Relaxed structures from a DFT study of interstitial Ni at the 30° Shockley partial in Si (Fd-3m)

They can include metastable forms and reference structures, such as a clean host or a free molecule. Learned potentials proposed many of the starting structures, and made any amorphous part.

The defect in the dipole's cell (NiSi576), relaxed in r2SCAN:
577
Lattice="20.5541 -18.8822 0.9265 19.5229 18.8822 -0.7957 0 0 15.3992" pbc="T T T"
Si 11.993 9.025 -0.321
Si 27.568 9.826 -0.264
Si 16.502 5.885 -0.152
Si 25.385 6.671 -0.176
Si 25.364 9.02 -0.184
Si 14.234 9.803 -0.204
Si 14.261 12.169 -0.182
Si 16.553 3.53 -0.086
Si 23.232 3.53 -0.073
Si 23.176 5.882 -0.126
Si 18.728 6.665 -0.124
Si 18.708 9.022 -0.139
Si 20.932 9.805 -0.134
Si 20.939 12.162 -0.105
Si 16.501 12.95 -0.117
Si 23.158 12.948 -0.131
Si 23.191 15.305 -0.064
Si 21.023 2.74 -0.048
Si 16.557 15.31 -0.043
Si 18.8 16.104 -0.016
Si 12.38 -0.409 0.14
Si 18.918 -0.396 0.08
Si 14.552 0.389 0.067
Si 21.123 0.387 0.06
Si 12.422 -2.776 0.265
Si 25.762 -2.745 0.25
Si 28.079 -6.675 0.4
Si 10.287 -6.03 0.435
Si 10.283 -3.722 0.437
Si 30.299 -3.48 0.431
Si 30.313 -5.863 0.5
Si 8.048 -6.724 0.556
Si 5.875 -2.773 0.672
Si 32.589 -2.86 0.795
Si 5.949 -0.392 0.85
Si 3.784 0.408 0.943
Si 39.552 -0.411 1.07
Si 37.362 0.395 1.124
Si 4.06 2.763 1.164
Si 6.329 3.528 1.244
Ni 33.08 1.596 1.323
Si 6.374 5.892 1.319
Si 32.785 -0.61 1.375
Si 33.108 3.826 1.451
Si 33.135 6.11 1.477
Si 8.624 6.644 1.518
Si 30.95 2.892 1.629
Si 28.702 6.72 1.609
Si 28.689 9.058 1.633
Si 10.875 9.833 1.578
Si 9.184 -0.622 1.717
Si 10.949 2.694 1.68
Si 13.137 5.878 1.679
Si 26.508 5.897 1.737
Si 15.359 9.025 1.736
Si 13.174 3.515 1.761
Si 26.555 3.544 1.789
Si 19.845 5.88 1.81
Si 15.369 6.664 1.757
Si 22.063 6.663 1.8
Si 22.039 9.016 1.787
Si 17.591 9.807 1.783
Si 24.255 9.799 1.75
Si 24.254 12.148 1.776
Si 17.607 12.166 1.812
Si 19.836 12.951 1.83
Si 28.86 -0.355 1.932
Si 24.485 0.391 1.938
Si 17.683 2.743 1.861
Si 24.356 2.745 1.852
Si 19.901 3.525 1.867
Si 19.885 15.309 1.902
Si 22.11 16.106 1.885
Si 15.599 -0.398 2.041
Si 22.279 -0.398 1.976
Si 11.246 0.368 2.037
Si 17.805 0.391 2.003
Si 17.969 -16.12 2.102
Si 20.191 -15.32 2.082
Si 20.183 -3.53 2.111
Si 15.727 -2.751 2.128
Si 22.401 -2.75 2.116
Si 20.238 -12.962 2.152
Si 22.468 -12.178 2.168
Si 15.852 -12.119 2.204
Si 15.834 -9.778 2.23
Si 22.487 -9.818 2.197
Si 18.049 -9.008 2.193
Si 24.72 -9.039 2.243
Si 18.022 -6.659 2.179
Si 24.712 -6.676 2.221
Si 13.571 -5.901 2.243
Si 20.239 -5.883 2.169
Si 13.528 -3.548 2.192
Si 26.911 -3.52 2.216
Si 26.944 -5.887 2.298
Si 9.168 -2.881 2.329
Si 29.137 -2.691 2.294
Si 30.945 0.595 2.303
Si 29.199 -9.857 2.401
Si 11.386 -9.055 2.35
Si 11.374 -6.718 2.372
Si 31.451 -6.668 2.462
Si 6.942 -5.955 2.501
Si 6.96 -3.617 2.547
Si 33.705 -5.927 2.668
Si 33.749 -3.565 2.742
Si 7.253 0.365 2.698
Si 36.013 -2.778 2.816
Si 2.713 -0.407 2.862
Si 0.523 0.397 2.916
Si 36.291 -0.42 3.04
Si 34.117 0.342 3.11
Si 7.475 2.705 3.152
Si 34.17 2.787 3.265
Si 32.018 6.751 3.448
Si 9.746 3.431 3.536
Si 29.816 3.693 3.538
Si 9.752 5.822 3.477
Si 29.793 6.009 3.536
Si 11.993 9.025 3.532
Si 11.988 6.645 3.577
Si 27.583 9.812 3.586
Si 14.319 2.736 3.727
Si 27.666 2.767 3.711
Si 16.497 5.882 3.699
Si 23.186 5.882 3.722
Si 18.723 6.664 3.726
Si 25.396 6.674 3.671
Si 18.708 9.021 3.71
Si 25.37 9.024 3.665
Si 14.233 9.803 3.652
Si 20.932 9.806 3.715
Si 14.257 12.169 3.68
Si 20.945 12.163 3.743
Si 16.496 12.949 3.742
Si 23.167 12.95 3.717
Si 27.708 0.4 3.832
Si 21.031 2.742 3.8
Si 16.546 3.524 3.766
Si 23.24 3.528 3.774
Si 16.545 15.309 3.818
Si 23.213 15.308 3.781
Si 18.784 16.105 3.841
Si 18.96 -0.394 3.918
Si 25.534 -0.4 3.909
Si 14.44 0.387 3.948
Si 21.166 0.389 3.898
Si 21.273 -16.116 4
Si 16.867 -15.323 4.036
Si 23.515 -15.322 4.024
Si 19.06 -2.748 4.026
Si 12.226 -0.427 4.047
Si 16.913 -12.962 4.112
Si 23.574 -12.963 4.096
Si 19.133 -12.173 4.085
Si 19.145 -9.814 4.114
Si 21.369 -9.033 4.118
Si 21.352 -6.676 4.103
Si 16.906 -5.886 4.106
Si 23.578 -5.898 4.13
Si 16.851 -3.535 4.052
Si 23.528 -3.542 4.063
Si 12.415 -2.772 4.123
Si 25.749 -2.747 4.103
Si 25.816 -12.188 4.161
Si 25.843 -9.82 4.182
Si 14.716 -9.018 4.168
Si 14.695 -6.671 4.157
Si 28.094 -6.66 4.249
Si 12.504 -9.805 4.256
Si 28.084 -9.041 4.297
Si 10.243 -5.909 4.294
Si 30.333 -5.839 4.346
Si 10.223 -3.549 4.301
Si 30.349 -3.449 4.281
Si 8.046 -6.723 4.408
Si 5.916 -2.792 4.514
Si 6.129 -0.43 4.637
Si 32.631 -2.726 4.653
Si 3.921 0.391 4.747
Si 30.937 0.612 4.746
Si 32.989 -0.394 5.038
Si 39.487 -0.409 4.96
Si 37.294 0.396 5.026
Si 4.08 2.755 5.004
Si 6.343 3.519 5.077
Si 33.132 3.599 5.246
Si 6.383 5.887 5.16
Si 33.143 5.942 5.323
Si 30.933 2.864 5.39
Si 8.63 6.645 5.362
Si 10.875 9.841 5.427
Si 10.921 2.68 5.545
Si 13.128 5.866 5.533
Si 28.703 6.715 5.501
Si 28.69 9.055 5.503
Si 13.159 3.499 5.615
Si 26.551 3.545 5.635
Si 26.504 5.898 5.593
Si 15.363 6.655 5.609
Si 22.065 6.662 5.645
Si 15.358 9.017 5.586
Si 22.039 9.015 5.635
Si 17.591 9.802 5.633
Si 24.254 9.797 5.6
Si 24.249 12.145 5.63
Si 28.985 -0.362 5.694
Si 17.688 2.744 5.707
Si 24.352 2.744 5.707
Si 19.904 3.526 5.713
Si 19.848 5.881 5.657
Si 17.611 12.161 5.66
Si 19.84 12.95 5.677
Si 19.892 15.309 5.745
Si 22.12 16.107 5.725
Si 15.634 -0.399 5.846
Si 17.831 0.392 5.823
Si 24.452 0.39 5.83
Si 20.172 -15.318 5.935
Si 22.254 -0.402 5.853
Si 17.941 -16.116 5.953
Si 20.232 -12.961 6.004
Si 22.463 -12.174 6.02
Si 22.486 -9.814 6.047
Si 18.039 -9.024 6.044
Si 18.015 -6.671 6.033
Si 20.232 -5.89 6.021
Si 13.534 -3.551 6.041
Si 20.178 -3.536 5.964
Si 15.732 -2.752 5.969
Si 22.395 -2.754 5.969
Si 11.088 0.349 5.987
Si 15.826 -12.154 6.051
Si 15.824 -9.805 6.081
Si 24.72 -9.035 6.094
Si 24.716 -6.671 6.07
Si 13.576 -5.903 6.087
Si 26.951 -5.881 6.144
Si 26.92 -3.513 6.061
Si 29.156 -2.694 6.131
Si 29.201 -9.854 6.249
Si 11.384 -9.052 6.184
Si 11.377 -6.718 6.177
Si 31.446 -6.658 6.314
Si 9.142 -2.871 6.307
Si 6.935 -5.958 6.355
Si 6.942 -3.621 6.426
Si 33.692 -5.9 6.518
Si 33.73 -3.53 6.598
Si 35.992 -2.766 6.678
Si 2.773 -0.405 6.659
Si 0.579 0.397 6.725
Si 7.088 0.394 6.652
Si 36.152 -0.402 6.94
Si 9.139 -0.618 6.961
Si 7.446 2.724 7.022
Si 33.947 0.422 7.055
Si 34.157 2.784 7.168
Si 9.745 5.829 7.33
Si 32.033 6.713 7.271
Si 9.731 3.441 7.392
Si 29.851 3.548 7.389
Si 29.832 5.908 7.387
Si 11.984 6.648 7.427
Si 11.993 9.027 7.379
Si 27.569 9.823 7.433
Si 16.503 5.883 7.547
Si 25.386 6.67 7.523
Si 25.364 9.019 7.515
Si 14.233 9.808 7.496
Si 14.258 12.176 7.518
Si 27.852 0.418 7.634
Si 14.332 2.735 7.573
Si 27.662 2.764 7.557
Si 16.554 3.528 7.613
Si 23.232 3.529 7.625
Si 23.176 5.881 7.573
Si 18.728 6.665 7.576
Si 18.709 9.022 7.561
Si 20.932 9.805 7.565
Si 20.939 12.162 7.595
Si 23.158 12.949 7.569
Si 16.5 12.951 7.585
Si 23.191 15.305 7.635
Si 25.64 -0.397 7.731
Si 21.024 2.739 7.651
Si 16.557 15.311 7.659
Si 18.799 16.106 7.685
Si 21.281 -16.116 7.84
Si 12.379 -0.409 7.84
Si 18.918 -0.398 7.779
Si 14.552 0.389 7.766
Si 21.123 0.386 7.758
Si 16.859 -15.318 7.903
Si 23.523 -15.325 7.862
Si 23.578 -12.965 7.939
Si 19.13 -12.173 7.938
Si 16.842 -3.536 7.904
Si 23.534 -3.536 7.911
Si 19.051 -2.751 7.877
Si 25.761 -2.747 7.949
Si 16.907 -12.96 7.965
Si 25.821 -12.195 8.005
Si 19.145 -9.816 7.965
Si 25.844 -9.825 8.029
Si 14.708 -9.031 8.016
Si 21.37 -9.032 7.969
Si 14.683 -6.681 8.009
Si 21.356 -6.675 7.952
Si 16.894 -5.89 7.957
Si 23.583 -5.894 7.979
Si 12.422 -2.776 7.966
Si 12.495 -9.82 8.095
Si 28.083 -9.042 8.146
Si 28.089 -6.661 8.1
Si 10.286 -6.028 8.139
Si 10.282 -3.721 8.139
Si 30.33 -3.445 8.14
Si 30.324 -5.837 8.2
Si 8.048 -6.727 8.255
Si 5.874 -2.773 8.371
Si 32.6 -2.716 8.525
Si 5.948 -0.392 8.549
Si 3.783 0.409 8.643
Si 39.547 -0.408 8.772
Si 37.356 0.396 8.827
Si 4.058 2.763 8.863
Si 6.328 3.529 8.943
Si 32.825 -0.378 8.998
Si 6.374 5.894 9.018
Si 33.118 3.607 9.141
Si 33.133 5.947 9.182
Si 8.624 6.646 9.216
Si 28.702 6.72 9.309
Si 28.689 9.057 9.331
Si 10.876 9.838 9.276
Si 9.183 -0.62 9.416
Si 10.949 2.694 9.379
Si 30.909 2.874 9.357
Si 13.137 5.877 9.378
Si 26.508 5.896 9.437
Si 15.36 9.023 9.431
Si 24.254 9.799 9.449
Si 13.174 3.515 9.46
Si 26.551 3.543 9.488
Si 19.846 5.879 9.509
Si 15.37 6.662 9.455
Si 22.063 6.662 9.499
Si 22.039 9.015 9.486
Si 17.591 9.807 9.482
Si 24.253 12.148 9.475
Si 17.607 12.167 9.512
Si 19.836 12.952 9.529
Si 28.833 -0.379 9.644
Si 24.481 0.39 9.637
Si 17.683 2.742 9.561
Si 24.353 2.744 9.551
Si 19.901 3.524 9.565
Si 19.885 15.309 9.602
Si 22.11 16.106 9.584
Si 15.599 -0.4 9.74
Si 22.276 -0.401 9.675
Si 11.245 0.369 9.736
Si 17.805 0.39 9.702
Si 17.959 -16.116 9.801
Si 20.185 -15.321 9.781
Si 20.18 -3.535 9.811
Si 15.726 -2.753 9.827
Si 22.397 -2.754 9.815
Si 20.237 -12.963 9.852
Si 15.821 -12.157 9.906
Si 22.467 -12.179 9.867
Si 15.822 -9.807 9.93
Si 22.485 -9.82 9.896
Si 18.038 -9.025 9.892
Si 24.718 -9.041 9.942
Si 18.016 -6.672 9.879
Si 24.709 -6.679 9.92
Si 13.571 -5.904 9.943
Si 20.234 -5.89 9.868
Si 13.528 -3.55 9.892
Si 26.903 -3.528 9.916
Si 11.39 -9.065 10.049
Si 26.94 -5.892 9.997
Si 9.166 -2.878 10.028
Si 29.127 -2.706 9.996
Si 30.893 0.613 9.97
Si 29.2 -9.854 10.1
Si 11.376 -6.726 10.072
Si 31.451 -6.662 10.159
Si 6.941 -5.956 10.199
Si 6.959 -3.617 10.245
Si 33.699 -5.905 10.36
Si 33.742 -3.538 10.435
Si 7.253 0.366 10.397
Si 36.011 -2.773 10.518
Si 2.712 -0.407 10.562
Si 0.52 0.398 10.617
Si 36.285 -0.418 10.748
Si 34.119 0.379 10.859
Si 7.474 2.706 10.851
Si 34.194 2.761 11.024
Si 32.03 6.715 11.128
Si 9.746 3.431 11.235
Si 29.795 3.718 11.246
Si 9.752 5.822 11.175
Si 29.789 6.027 11.244
Si 11.993 9.024 11.228
Si 11.988 6.644 11.275
Si 14.234 9.802 11.344
Si 27.581 9.813 11.283
Si 14.319 2.736 11.426
Si 27.657 2.769 11.414
Si 16.497 5.881 11.397
Si 23.185 5.881 11.421
Si 18.723 6.663 11.425
Si 25.395 6.675 11.369
Si 18.708 9.02 11.409
Si 25.369 9.025 11.363
Si 20.932 9.806 11.414
Si 14.257 12.167 11.364
Si 20.945 12.163 11.442
Si 16.495 12.953 11.44
Si 23.167 12.95 11.416
Si 27.697 0.4 11.539
Si 21.03 2.741 11.5
Si 16.546 3.524 11.465
Si 23.238 3.527 11.474
Si 16.545 15.314 11.519
Si 23.213 15.308 11.48
Si 18.785 16.105 11.541
Si 18.96 -0.396 11.618
Si 25.526 -0.4 11.611
Si 14.44 0.387 11.647
Si 21.165 0.388 11.598
Si 21.269 -16.116 11.7
Si 23.512 -15.323 11.723
Si 19.059 -2.75 11.726
Si 12.226 -0.427 11.746
Si 16.877 -15.316 11.752
Si 16.915 -12.959 11.813
Si 23.572 -12.964 11.795
Si 19.134 -12.173 11.786
Si 19.144 -9.816 11.814
Si 21.368 -9.034 11.817
Si 21.35 -6.677 11.802
Si 16.904 -5.89 11.805
Si 23.576 -5.899 11.829
Si 16.85 -3.538 11.751
Si 23.525 -3.543 11.763
Si 12.415 -2.772 11.822
Si 25.744 -2.748 11.802
Si 25.815 -12.19 11.86
Si 12.51 -9.834 11.946
Si 25.842 -9.822 11.881
Si 14.714 -9.026 11.865
Si 14.694 -6.677 11.856
Si 28.091 -6.664 11.948
Si 28.082 -9.044 11.997
Si 10.242 -5.907 11.988
Si 30.329 -5.846 12.045
Si 10.223 -3.547 11.998
Si 30.344 -3.458 11.982
Si 8.045 -6.723 12.106
Si 5.916 -2.793 12.213
Si 6.129 -0.43 12.336
Si 32.623 -2.727 12.354
Si 3.921 0.39 12.446
Si 30.93 0.612 12.426
Si 39.483 -0.408 12.663
Si 37.289 0.397 12.734
Si 4.08 2.754 12.703
Si 32.977 -0.395 12.769
Si 6.343 3.518 12.776
Si 6.382 5.886 12.859
Si 33.131 3.596 12.983
Si 33.143 5.94 13.028
Si 30.928 2.864 13.079
Si 8.629 6.642 13.061
Si 10.874 9.834 13.126
Si 10.921 2.68 13.244
Si 13.127 5.867 13.231
Si 28.697 6.727 13.205
Si 28.687 9.064 13.204
Si 13.159 3.499 13.314
Si 26.545 3.549 13.337
Si 26.502 5.902 13.292
Si 15.363 6.656 13.307
Si 22.064 6.663 13.345
Si 15.357 9.018 13.282
Si 22.039 9.015 13.335
Si 17.59 9.801 13.331
Si 24.254 9.797 13.299
Si 24.249 12.146 13.329
Si 28.985 -0.361 13.392
Si 17.687 2.745 13.407
Si 24.349 2.745 13.409
Si 19.904 3.526 13.413
Si 19.848 5.88 13.356
Si 17.611 12.161 13.358
Si 19.84 12.95 13.375
Si 19.893 15.308 13.443
Si 22.121 16.106 13.424
Si 15.634 -0.398 13.545
Si 17.831 0.393 13.523
Si 24.45 0.391 13.533
Si 20.174 -15.319 13.64
Si 22.253 -0.401 13.555
Si 17.945 -16.117 13.665
Si 20.233 -12.961 13.705
Si 22.463 -12.175 13.72
Si 22.485 -9.815 13.746
Si 18.039 -9.024 13.744
Si 18.015 -6.671 13.733
Si 20.232 -5.89 13.721
Si 13.534 -3.551 13.739
Si 20.178 -3.536 13.664
Si 15.732 -2.751 13.668
Si 22.394 -2.754 13.669
Si 11.088 0.349 13.686
Si 15.825 -12.154 13.752
Si 15.823 -9.805 13.78
Si 24.719 -9.036 13.794
Si 24.714 -6.673 13.769
Si 13.576 -5.902 13.783
Si 26.948 -5.884 13.843
Si 26.914 -3.516 13.76
Si 29.148 -2.697 13.824
Si 29.2 -9.858 13.948
Si 11.383 -9.049 13.864
Si 11.376 -6.716 13.867
Si 31.444 -6.667 14.011
Si 9.142 -2.871 14.006
Si 6.935 -5.958 14.055
Si 6.941 -3.621 14.125
Si 33.696 -5.926 14.207
Si 33.746 -3.566 14.265
Si 35.993 -2.759 14.378
Si 2.775 -0.406 14.358
Si 0.583 0.397 14.423
Si 7.088 0.394 14.351
Si 36.134 -0.388 14.649
Si 9.139 -0.619 14.661
Si 7.445 2.723 14.721
Si 33.917 0.392 14.817
Si 34.147 2.799 14.918
Si 32.015 6.755 14.945
Si 9.744 5.828 15.03
Si 9.731 3.44 15.091
Si 29.854 3.55 15.079
Si 29.829 5.912 15.085
Si 11.984 6.646 15.127
Si 27.857 0.426 15.33
Si 14.332 2.736 15.273
Si 27.664 2.771 15.255
Si 25.645 -0.395 15.432
Si 21.286 -16.117 15.541
Si 16.854 -15.323 15.617
Si 23.526 -15.326 15.562
Si 23.577 -12.967 15.639
Si 19.13 -12.173 15.638
Si 16.843 -3.532 15.603
Si 23.536 -3.534 15.611
Si 19.052 -2.749 15.577
Si 16.909 -12.961 15.663
Si 25.82 -12.198 15.705
Si 19.146 -9.814 15.664
Si 25.84 -9.83 15.729
Si 14.709 -9.022 15.713
Si 21.371 -9.031 15.668
Si 14.684 -6.674 15.707
Si 21.357 -6.673 15.651
Si 16.896 -5.885 15.656
Si 23.584 -5.893 15.678
Si 12.487 -9.788 15.784
Si 28.078 -9.052 15.846
